Relaxed crystal structures

NiIr2O6 (P321), relaxed in r2SCAN:
{"group": "P321", "cell": {"a": 8.513, "c": 4.278}, "sites": [["Ni", "1a", 0, 0, 0], ["Ni", "2d", "1/3", "2/3", 0.4921], ["Ir", "3e", 0.3489, 0, 0], ["Ir", "3f", 0.6836, 0, 0.5], ["O", "6g", 0.1003, 0.2169, 0.2366], ["O", "6g", 0.1137, 0.5755, 0.2483], ["O", "6g", 0.2139, 0.446, 0.7338]]}

LiOs2O6 (P321), relaxed in r2SCAN:
{"group": "P321", "cell": {"a": 8.389, "c": 4.365}, "sites": [["Li", "1a", 0, 0, 0], ["Li", "2d", "1/3", "2/3", 0.4977], ["Os", "3e", 0.339, 0, 0], ["Os", "3f", 0.6724, 0, 0.5], ["O", "6g", 0.0992, 0.5536, 0.2511], ["O", "6g", 0.1152, 0.2342, 0.2445], ["O", "6g", 0.2137, 0.4324, 0.7446]]}

LiIr2O6 (P321), relaxed in r2SCAN:
{"group": "P321", "cell": {"a": 8.391, "c": 4.28}, "sites": [["Li", "1a", 0, 0, 0], ["Li", "2d", "1/3", "2/3", 0.4984], ["Ir", "3e", 0.338, 0, 0], ["Ir", "3f", 0.6715, 0, 0.5], ["O", "6g", 0.1089, 0.558, 0.2514], ["O", "6g", 0.1115, 0.2245, 0.2443], ["O", "6g", 0.2179, 0.442, 0.7459]]}

NiOs2O6 (P321), relaxed in r2SCAN:
{"group": "P321", "cell": {"a": 8.494, "c": 4.389}, "sites": [["Ni", "1a", 0, 0, 0], ["Ni", "2d", "1/3", "2/3", 0.4956], ["Os", "3e", 0.3448, 0, 0], ["Os", "3f", 0.6785, 0, 0.5], ["O", "6g", 0.1044, 0.5604, 0.25], ["O", "6g", 0.1105, 0.2286, 0.2414], ["O", "6g", 0.2139, 0.4374, 0.7405]]}
